Relaxed structures: P6/mmm NbB2(10-11) on Pm-3n Nb3Au(110)

6 cells of NbB2(10-11) on 2 of Nb3Au(110), with [1-210] along [1-11]; the film is strained by −0.5% and −3.0% in the plane and +0.9% along its normal. The learned potential PET-MAD placed the film on the substrate, for up to three pairs of terminations. DFT then relaxed up to 6 Å on each side of the interface, with the rest of the substrate held and the rest of the film rigid, and the same atoms of each slab alone.

The interface (16 Au, 72 B and 84 Nb atoms), relaxed in r2SCAN+rVV10:
172
Lattice="5.2034 7.3587 0 -5.2034 7.3587 0 0 0 40.32" pbc="T T F"
Nb 0.01 2.635 7.071
Nb -2.594 8.391 7.072
Nb 2.609 8.391 7.072
Nb 0.01 9.994 7.071
Au -2.597 3.74 7.736
Au 2.607 3.74 7.736
Au 0.005 7.292 7.737
Au 0.005 14.651 7.737
Nb 0.004 4.543 8.647
Nb -2.599 6.494 8.645
Nb 2.604 6.494 8.645
Nb 0.004 11.902 8.647
Nb -1.295 1.84 9.585
Nb -3.898 9.198 9.588
Nb -1.295 9.198 9.585
Nb 1.306 9.198 9.588
Nb -2.597 4.645 10.436
Nb 2.606 4.645 10.436
Nb 0.001 6.391 10.441
Nb 0.001 13.75 10.441
Au 0.004 3.677 11.399
Au -2.601 7.359 11.398
Au 2.602 7.359 11.398
Au 0.004 11.035 11.399
Nb 0 0.92 12.307
Nb 0 8.278 12.307
Nb -2.602 10.118 12.307
Nb 2.602 10.118 12.307
Nb -3.903 5.519 13.227
Nb -1.301 5.519 13.227
Nb 1.301 5.519 13.227
Nb 3.902 5.519 13.227
Nb 0 2.76 14.147
Nb -2.602 8.278 14.147
Nb 2.602 8.278 14.147
Nb 0 10.118 14.147
Au 0 0 15.066
Au -2.602 3.679 15.066
Au 2.602 3.679 15.066
Au 0 7.359 15.066
Nb 2.605 6.424 15.945
Nb -0.001 4.621 16.016
Nb -2.628 6.409 16.03
Nb 0.035 11.975 15.987
Nb -1.269 1.875 16.913
Nb -1.337 9.144 16.866
Nb 1.282 9.226 16.916
Nb -3.876 9.16 16.992
Nb 2.58 4.566 17.774
Nb -0.022 6.484 17.768
Nb 0.048 13.945 17.802
Nb -2.573 4.347 17.85
Au 2.672 7.463 18.603
Au -0.196 10.923 18.712
Au 0.04 3.583 18.79
Au -2.552 7.442 18.833
Nb -0.073 8.294 19.752
Nb 2.379 9.809 20.029
Nb 1.406 12.591 19.993
Nb 0.377 1.113 20.244
Nb 1.365 5.704 20.187
Nb -2.623 10.545 20.303
Nb 4.12 5.893 20.407
Nb -1.331 5.335 20.489
B -0.024 7.027 21.675
B 2.898 4.923 22.048
B 2.183 11.188 21.964
B 1.23 2.468 22.072
B 4.647 7.42 22.122
B 0.39 8.662 22.084
B -1.338 6.266 22.448
Nb -0.234 10.924 22.418
Nb -1.132 2.39 22.533
Nb 2.267 7.272 22.539
Nb -1.965 8.429 22.469
Nb -3.749 6.063 22.574
B 1.734 9.575 22.615
Nb 0.608 4.797 22.66
B -4.386 8.306 22.733
B -2.635 10.727 22.743
B -1.733 4.673 22.831
B -0.953 13.217 22.77
B -3.438 7.666 24.225
B 2.628 8.905 24.188
B -1.682 10.096 24.156
B 0.018 12.553 24.182
B -0.839 3.981 24.271
B 0.911 6.431 24.29
Nb 2.004 11.167 24.523
Nb 1.15 2.562 24.572
Nb 2.87 5.033 24.555
Nb 4.598 7.494 24.557
Nb 0.277 8.727 24.557
Nb -1.468 6.262 24.665
B -1.249 2.425 24.913
B -3.861 6.11 24.916
B 2.22 7.346 24.912
B -2.085 8.549 24.869
B -0.373 11.004 24.87
B 0.496 4.883 24.971
B -0.324 1.78 26.316
B 1.42 4.227 26.327
B -2.929 5.455 26.314
B 3.152 6.687 26.315
B -1.183 7.926 26.314
B 0.55 10.358 26.283
Nb -0.965 4.066 26.704
Nb 0.777 6.532 26.703
Nb -3.567 7.751 26.686
Nb 2.508 8.973 26.678
Nb -1.827 10.2 26.662
Nb -0.105 12.653 26.675
B 0.997 2.69 27.024
B 2.731 5.143 27.024
B -1.605 6.37 27.024
B 4.466 7.596 27.024
B 0.13 8.822 27.024
B 1.864 11.275 27.024
B -0.689 5.722 28.428
B 1.045 8.175 28.428
B -3.291 9.402 28.428
B 2.78 10.628 28.428
B -1.556 11.854 28.428
B 0.178 14.307 28.428
Nb -0.474 1.892 28.776
Nb 1.26 4.345 28.776
Nb -3.076 5.571 28.776
Nb 2.995 6.798 28.776
Nb -1.341 8.024 28.776
Nb 0.393 10.477 28.776
B -1.118 4.185 29.131
B 0.617 6.638 29.131
B -3.719 7.865 29.131
B 2.351 9.091 29.131
B -1.985 10.318 29.131
B -0.251 12.771 29.131
B -0.2 3.536 30.534
B 1.535 5.989 30.534
B -2.801 7.216 30.534
B 3.269 8.442 30.534
B -1.067 9.668 30.534
B 0.668 12.121 30.534
Nb -0.845 5.833 30.872
Nb 0.889 8.286 30.872
Nb -3.447 9.513 30.872
Nb 2.623 10.739 30.872
Nb -1.713 11.966 30.872
Nb 0.022 14.418 30.872
B -0.601 1.981 31.23
B 1.133 4.434 31.23
B -3.203 5.66 31.23
B 2.868 6.887 31.23
B -1.469 8.113 31.23
B 0.266 10.566 31.23
B 0.287 1.355 32.861
Nb -0.35 3.645 32.884
B 2.021 3.808 32.861
B -2.315 5.034 32.861
Nb 1.384 6.098 32.884
B 3.756 6.261 32.861
Nb -2.952 7.324 32.884
B -0.581 7.487 32.861
Nb 3.119 8.55 32.884
Nb -1.217 9.777 32.884
B 1.154 9.94 32.861
Nb 0.517 12.23 32.884
B -0.934 5.896 33.286
B 0.8 8.349 33.286
B -3.536 9.576 33.286
B 2.535 10.802 33.286
B -1.801 12.029 33.286
B -0.067 14.482 33.286

The strained slab of P6/mmm NbB2(10-11) alone (72 B and 36 Nb atoms), relaxed in r2SCAN+rVV10:
108
Lattice="5.2034 7.3587 0 -5.2034 7.3587 0 0 0 25.6" pbc="T T F"
B 1.208 2.551 7.239
B 2.942 5.003 7.239
B -1.394 6.23 7.239
B 4.677 7.456 7.239
B 0.341 8.683 7.239
B 2.075 11.136 7.239
B -1.756 4.649 7.623
B -0.022 7.101 7.623
B -4.357 8.328 7.623
B 1.713 9.554 7.623
B -2.623 10.781 7.623
B -0.889 13.234 7.623
Nb -1.125 2.361 7.651
Nb 0.61 4.814 7.651
Nb -3.727 6.041 7.651
Nb 2.344 7.267 7.651
Nb -1.992 8.493 7.651
Nb -0.258 10.946 7.651
B -0.865 4.017 9.296
B 0.869 6.47 9.296
B -3.467 7.696 9.296
B 2.604 8.923 9.296
B -1.732 10.149 9.296
B 0.002 12.602 9.296
Nb 1.116 2.616 9.656
Nb 2.851 5.069 9.656
Nb -1.485 6.296 9.656
Nb 4.585 7.522 9.656
Nb 0.249 8.748 9.656
Nb 1.983 11.201 9.656
B -1.259 2.457 9.986
B 0.475 4.91 9.986
B -3.861 6.136 9.986
B 2.21 7.362 9.986
B -2.127 8.589 9.986
B -0.392 11.042 9.986
B -0.332 1.807 11.385
B 1.402 4.26 11.385
B -2.934 5.487 11.385
B 3.136 6.713 11.385
B -1.2 7.939 11.385
B 0.535 10.392 11.385
Nb -0.971 4.095 11.761
Nb 0.763 6.548 11.761
Nb -3.573 7.774 11.761
Nb 2.498 9.001 11.761
Nb -1.838 10.227 11.761
Nb -0.104 12.68 11.761
B 0.984 2.717 12.098
B 2.719 5.17 12.098
B -1.617 6.396 12.098
B 4.453 7.622 12.098
B 0.117 8.849 12.098
B 1.852 11.302 12.098
B -0.702 5.749 13.503
B 1.033 8.202 13.503
B -3.303 9.428 13.503
B 2.767 10.655 13.503
B -1.569 11.881 13.503
B 0.166 14.334 13.503
Nb -0.487 1.919 13.85
Nb 1.248 4.371 13.85
Nb -3.088 5.598 13.85
Nb 2.982 6.824 13.85
Nb -1.354 8.051 13.85
Nb 0.381 10.504 13.85
B -1.13 4.212 14.206
B 0.604 6.665 14.206
B -3.732 7.891 14.206
B 2.339 9.118 14.206
B -1.998 10.344 14.206
B -0.263 12.797 14.206
B -0.212 3.563 15.609
B 1.522 6.016 15.609
B -2.814 7.242 15.609
B 3.257 8.468 15.609
B -1.079 9.695 15.609
B 0.655 12.148 15.609
Nb -0.858 5.86 15.947
Nb 0.877 8.313 15.947
Nb -3.46 9.539 15.947
Nb 2.611 10.766 15.947
Nb -1.725 11.992 15.947
Nb 0.009 14.445 15.947
B -0.614 2.007 16.305
B 1.121 4.46 16.305
B -3.216 5.687 16.305
B 2.855 6.913 16.305
B -1.481 8.139 16.305
B 0.253 10.592 16.305
B 0.274 1.381 17.935
B 2.009 3.834 17.935
B -2.327 5.061 17.935
B 3.743 6.287 17.935
B -0.593 7.514 17.935
B 1.141 9.966 17.935
Nb -0.363 3.671 17.959
Nb 1.372 6.124 17.959
Nb -2.965 7.351 17.959
Nb 3.106 8.577 17.959
Nb -1.23 9.803 17.959
Nb 0.504 12.256 17.959
B -0.946 5.923 18.361
B 0.788 8.376 18.361
B -3.548 9.602 18.361
B 2.522 10.829 18.361
B -1.814 12.055 18.361
B -0.079 14.508 18.361

The interface (16 Au, 72 B and 84 Nb atoms), relaxed in r2SCAN+rVV10:
172
Lattice="5.2034 7.3587 0 -5.2034 7.3587 0 0 0 40.32" pbc="T T F"
Au -0.003 7.283 6.859
Au -0.003 14.642 6.859
Nb 0.008 4.441 7.7
Nb -2.602 6.588 7.659
Nb 2.602 6.588 7.659
Nb 0.008 11.8 7.7
Nb -1.3 1.847 8.626
Nb 1.298 1.841 8.628
Nb -1.3 9.205 8.626
Nb 1.297 9.199 8.628
Nb -2.601 4.619 9.243
Nb 2.602 4.619 9.243
Nb -0.002 6.332 9.421
Nb -0.002 13.69 9.421
Au 0 3.682 10.418
Au -2.603 7.32 10.407
Au 2.601 7.32 10.407
Au 0 11.04 10.418
Nb -2.604 10.152 11.226
Nb 2.599 10.152 11.226
Nb -0.002 0.894 11.258
Nb -0.002 8.252 11.258
Nb -3.903 5.519 12.202
Nb -1.301 5.519 12.202
Nb 1.301 5.519 12.202
Nb 3.902 5.519 12.202
Nb 0 2.76 13.122
Nb -2.602 8.278 13.122
Nb 2.602 8.278 13.122
Nb 0 10.118 13.122
Au 0 0 14.042
Au -2.602 3.679 14.042
Au 2.602 3.679 14.042
Au 0 7.359 14.042
Nb 0 4.599 14.962
Nb -2.602 6.439 14.962
Nb 2.602 6.439 14.962
Nb 0 11.958 14.962
Nb 3.866 9.139 15.768
Nb -3.906 9.158 15.907
Nb -1.305 9.184 15.9
Nb 1.302 9.238 15.883
Nb 2.631 4.547 16.747
Nb -2.665 4.614 16.809
Nb -0.065 6.495 16.756
Nb -0.001 13.803 16.785
Au -0.194 3.601 17.608
Au 2.649 7.332 17.702
Au 0.004 11.218 17.833
Au -2.616 7.256 17.856
Nb 0.064 0.925 18.506
Nb 2.43 9.908 18.491
Nb -2.495 10.096 18.536
Nb -0.036 8.414 18.562
Nb 1.28 5.385 18.959
Nb 3.823 5.664 19.798
Nb -0.897 6.391 20.049
Au 0.75 3.192 20.319
Au -2.232 4.13 20.443
Nb -4.155 6.002 20.427
Nb 1.702 7.407 20.643
Nb -2.649 8.336 20.648
Nb -0.39 10.381 20.6
Nb 3.909 8.857 20.732
B -0.373 12.219 22.123
B -1.192 3.561 22.338
B 0.445 6.099 22.264
B -3.859 7.323 22.362
B 2.247 8.553 22.442
B -2.06 9.759 22.352
Nb 2.431 4.694 22.585
Nb -1.897 5.942 22.784
Nb 4.18 7.093 22.763
Nb -0.179 8.359 22.787
Nb 1.594 10.825 22.78
Nb 0.727 2.239 22.876
B 0.083 4.533 22.944
B 0.938 13.109 22.926
B 1.779 6.977 23.005
B -2.533 8.227 23.041
B -0.762 10.676 22.96
B 3.575 9.421 23.062
B 1.01 3.891 24.429
B -3.337 5.095 24.436
B 2.728 6.302 24.417
B 0.143 10.01 24.44
B -0.722 1.402 24.479
B -1.598 7.554 24.466
Nb -0.499 12.286 24.745
Nb -1.354 3.698 24.818
Nb 0.371 6.162 24.793
Nb -3.959 7.37 24.795
Nb 2.104 8.604 24.826
Nb -2.219 9.85 24.799
B 2.329 4.772 25.114
B -2.007 5.992 25.146
B 1.463 10.906 25.146
B 0.592 2.335 25.181
B 4.054 7.212 25.156
B -0.276 8.463 25.156
B 0.643 7.81 26.549
B -3.69 9.038 26.546
B -1.957 11.497 26.534
B -0.227 13.938 26.543
B -1.092 5.36 26.551
B 2.376 10.268 26.551
Nb -0.87 1.516 26.929
Nb 0.866 3.976 26.909
Nb -3.478 5.198 26.907
Nb 2.6 6.418 26.91
Nb -1.741 7.649 26.911
Nb -0.006 10.105 26.906
B -1.51 3.816 27.253
B 0.224 6.269 27.253
B -4.112 7.495 27.253
B 1.958 8.722 27.253
B -2.378 9.948 27.253
B -0.643 12.401 27.253
B -0.595 3.169 28.657
B 1.14 5.622 28.657
B -3.196 6.848 28.657
B 2.874 8.075 28.657
B -1.462 9.301 28.657
B 0.272 11.754 28.657
Nb -1.247 5.471 29.004
Nb 0.487 7.924 29.004
Nb -3.849 9.15 29.004
Nb 2.222 10.377 29.004
Nb -2.114 11.603 29.004
Nb -0.38 14.056 29.004
B -1.024 1.632 29.36
B 0.711 4.085 29.36
B -3.625 5.311 29.36
B 2.445 6.538 29.36
B -1.891 7.764 29.36
B -0.156 10.217 29.36
B -0.105 0.983 30.763
B 1.629 3.436 30.763
B -2.707 4.662 30.763
B 3.364 5.888 30.763
B -0.973 7.115 30.763
B 0.762 9.568 30.763
Nb -0.751 3.28 31.101
Nb 0.983 5.733 31.101
Nb -3.353 6.959 31.101
Nb 2.718 8.186 31.101
Nb -1.618 9.412 31.101
Nb 0.116 11.865 31.101
B 1.227 1.88 31.459
B 2.962 4.333 31.459
B -1.374 5.559 31.459
B 4.696 6.786 31.459
B 0.36 8.012 31.459
B 2.095 10.465 31.459
Nb -0.256 1.091 33.113
Nb 1.478 3.544 33.113
Nb -2.858 4.771 33.113
B -0.486 4.934 33.089
Nb 3.213 5.997 33.113
Nb -1.123 7.223 33.113
B 1.248 7.387 33.089
B -3.088 8.613 33.089
Nb 0.611 9.676 33.113
B 2.983 9.839 33.089
B -1.353 11.066 33.089
B 0.381 13.519 33.089
B -0.84 3.343 33.515
B 0.895 5.796 33.515
B -3.441 7.022 33.515
B 2.629 8.249 33.515
B -1.707 9.475 33.515
B 0.028 11.928 33.515

The interface (16 Au, 72 B and 84 Nb atoms), relaxed in r2SCAN+rVV10:
172
Lattice="5.2034 7.3587 0 -5.2034 7.3587 0 0 0 40.32" pbc="T T F"
Nb -1.297 1.834 7.068
Nb -3.892 9.195 7.067
Nb -1.297 9.193 7.068
Nb 1.312 9.195 7.067
Nb -2.59 4.609 7.825
Nb 2.613 4.609 7.825
Nb 0.006 6.423 7.823
Nb 0.006 13.782 7.823
Au 0.01 3.734 8.562
Au -2.598 7.295 8.566
Au 2.606 7.295 8.566
Au 0.01 11.092 8.562
Nb 0.005 0.901 9.527
Nb 0.005 8.259 9.527
Nb -2.593 10.134 9.528
Nb 2.61 10.134 9.528
Nb -3.898 5.517 10.465
Nb -1.294 5.516 10.462
Nb 1.306 5.517 10.465
Nb -1.294 12.875 10.462
Nb 0.001 2.775 11.333
Nb -2.602 8.264 11.332
Nb 2.601 8.264 11.332
Nb 0.001 10.134 11.333
Au 0 0 12.288
Au -2.602 3.679 12.288
Au 2.602 3.679 12.288
Au 0 7.359 12.288
Nb 0 4.599 13.208
Nb -2.602 6.439 13.208
Nb 2.602 6.439 13.208
Nb 0 11.958 13.208
Nb -1.301 1.84 14.128
Nb 1.301 1.84 14.128
Nb -1.301 9.198 14.128
Nb 1.301 9.198 14.128
Nb -2.602 4.599 15.048
Nb 2.602 4.599 15.048
Nb 0 6.439 15.048
Nb 0 13.797 15.048
Au -0.006 3.631 15.917
Au -2.615 7.335 15.974
Au 2.591 7.386 15.982
Au 0.021 11.11 16.01
Nb -2.539 10.078 16.825
Nb -0.029 0.899 16.946
Nb 0.006 8.387 16.853
Nb 2.572 10.097 17.009
Nb 1.314 5.482 17.723
Nb -1.305 5.478 17.757
Nb 3.913 5.584 17.849
Nb -3.892 5.555 17.92
Nb 0.033 2.768 18.586
Nb -2.742 8.319 18.654
Nb 2.623 8.253 18.774
Nb 0.025 10.089 18.768
Au -0.006 7.38 19.471
Au -2.523 10.996 19.578
Au -0.043 0.151 19.811
Au 2.606 10.941 19.792
Nb -0.032 4.445 20.411
Nb 0.187 12.203 20.45
Nb 2.268 6.203 20.521
Nb -2.396 6.605 20.451
B -1.196 2.81 22.083
B -2.088 8.85 22.078
B -3.874 6.393 22.207
B 0.611 5.281 22.287
B 2.263 7.719 22.253
B -0.372 11.325 22.349
Nb 0.753 1.383 22.489
Nb 2.528 3.833 22.527
Nb -0.108 7.499 22.533
Nb -1.88 5.016 22.619
Nb 1.616 9.969 22.56
Nb 4.216 6.332 22.651
B 3.614 8.621 22.713
B -0.754 9.732 22.661
B 0.137 3.684 22.752
B -2.505 7.325 22.768
B 1.896 6.161 22.908
B 0.953 12.232 22.892
B 1.058 3.012 24.222
B 0.164 9.133 24.25
B 2.8 5.464 24.297
B -1.556 6.687 24.251
B 4.522 7.96 24.266
B 1.907 11.58 24.298
Nb -1.306 2.858 24.621
Nb 0.419 5.299 24.634
Nb -3.922 6.535 24.624
Nb 2.149 7.769 24.631
Nb -2.2 8.966 24.601
Nb -0.453 11.427 24.654
B 0.644 1.474 24.936
B -0.231 7.59 24.948
B 2.38 3.901 24.951
B -1.969 5.142 24.983
B 4.11 6.388 24.992
B 1.498 10.031 24.959
B -1.043 4.499 26.373
B 0.689 6.954 26.366
B -3.645 8.187 26.364
B 2.422 9.409 26.372
B -1.916 10.626 26.37
B -0.174 13.086 26.374
Nb 0.916 3.114 26.734
Nb 2.646 5.565 26.743
Nb -1.686 6.792 26.733
Nb 4.385 8.026 26.732
Nb 0.037 9.24 26.734
Nb 1.776 11.695 26.743
B -1.462 2.957 27.079
B 0.273 5.409 27.079
B -4.063 6.636 27.079
B 2.007 7.862 27.079
B -2.329 9.089 27.079
B -0.594 11.542 27.079
B -0.546 2.309 28.484
B 1.189 4.762 28.484
B -3.148 5.989 28.484
B 2.923 7.215 28.484
B -1.413 8.442 28.484
B 0.321 10.894 28.484
Nb -1.198 4.611 28.831
Nb 0.536 7.064 28.831
Nb -3.8 8.291 28.831
Nb 2.271 9.517 28.831
Nb -2.065 10.744 28.831
Nb -0.331 13.196 28.831
B 0.76 3.225 29.187
B 2.494 5.678 29.187
B -1.842 6.905 29.187
B 4.229 8.131 29.187
B -0.107 9.358 29.187
B 1.627 11.81 29.187
B -0.056 0.123 30.59
B 1.678 2.576 30.59
B -2.658 3.803 30.59
B 3.413 5.029 30.59
B -0.924 6.255 30.59
B 0.811 8.708 30.59
Nb -0.702 2.42 30.928
Nb 1.032 4.873 30.928
Nb -3.304 6.1 30.928
Nb 2.767 7.326 30.928
Nb -1.569 8.553 30.928
Nb 0.165 11.005 30.928
B -1.325 4.7 31.286
B 0.409 7.153 31.286
B -3.927 8.379 31.286
B 2.144 9.606 31.286
B -2.193 10.832 31.286
B -0.458 13.285 31.286
Nb 1.527 2.685 32.94
B -0.437 4.074 32.916
Nb 3.262 5.138 32.94
Nb -1.074 6.364 32.94
B 1.297 6.527 32.916
Nb 4.996 7.59 32.94
B -3.039 7.753 32.916
Nb 0.66 8.817 32.94
B 3.032 8.98 32.916
B -1.304 10.206 32.916
Nb 2.395 11.27 32.94
B 0.43 12.659 32.916
B -0.791 2.484 33.342
B 0.944 4.936 33.342
B -3.392 6.163 33.342
B 2.678 7.389 33.342
B -1.658 8.616 33.342
B 0.077 11.069 33.342
